Relaxed crystal structures

RaGeO3 (R-3m), relaxed in r2SCAN:
{"group": "R-3m", "cell": {"a": 5.805, "c": 21.192}, "sites": [["Ra", "3a", 0, 0, 0], ["Ra", "6c", 0, 0, 0.2146], ["Ge", "3b", 0, 0, 0.5], ["Ge", "6c", 0, 0, 0.3801], ["O", "9e", 0.5, 0, 0], ["O", "18h", 0.144, 0.856, 0.5587]]}

RaGeO3 (P63/mmc), relaxed in r2SCAN:
{"group": "P6_3/mmc", "cell": {"a": 5.898, "c": 4.935}, "sites": [["Ra", "2d", "1/3", "2/3", 0.75], ["Ge", "2a", 0, 0, 0], ["O", "6h", 0.1434, 0.2868, 0.25]]}

BeGeO3 (P63cm), relaxed in r2SCAN:
{"group": "P6_3cm", "cell": {"a": 4.795, "c": 13.051}, "sites": [["Be", "6c", 0.3429, 0, 0.459], ["Ge", "2a", 0, 0, 0.1076], ["Ge", "4b", "1/3", "2/3", 0.2595], ["O", "6c", 0.305, 0, 0.0022], ["O", "6c", 0.6622, 0, 0.1783], ["O", "6c", 0.3699, 0, 0.3377]]}

BeSiO3 (Ibam), relaxed in r2SCAN:
{"group": "Ibam", "cell": {"a": 4.626, "b": 10.486, "c": 8.675}, "sites": [["Be", "4a", 0, 0, 0.25], ["Be", "4b", 0.5, 0, 0.25], ["Si", "8j", 0.8083, 0.1615, 0], ["O", "8j", 0.1464, 0.2017, 0], ["O", "16k", 0.7499, 0.0779, 0.1536]]}

BaSiO3 (P63/mmc), relaxed in r2SCAN:
{"group": "P6_3/mmc", "cell": {"a": 5.683, "c": 4.613}, "sites": [["Ba", "2d", "1/3", "2/3", 0.75], ["Si", "2a", 0, 0, 0], ["O", "6h", 0.1397, 0.2794, 0.25]]}

SrSiO3 (P63/mmc), relaxed in r2SCAN:
{"group": "P6_3/mmc", "cell": {"a": 5.406, "c": 4.564}, "sites": [["Sr", "2d", "1/3", "2/3", 0.75], ["Si", "2a", 0, 0, 0], ["O", "6h", 0.1467, 0.2934, 0.25]]}
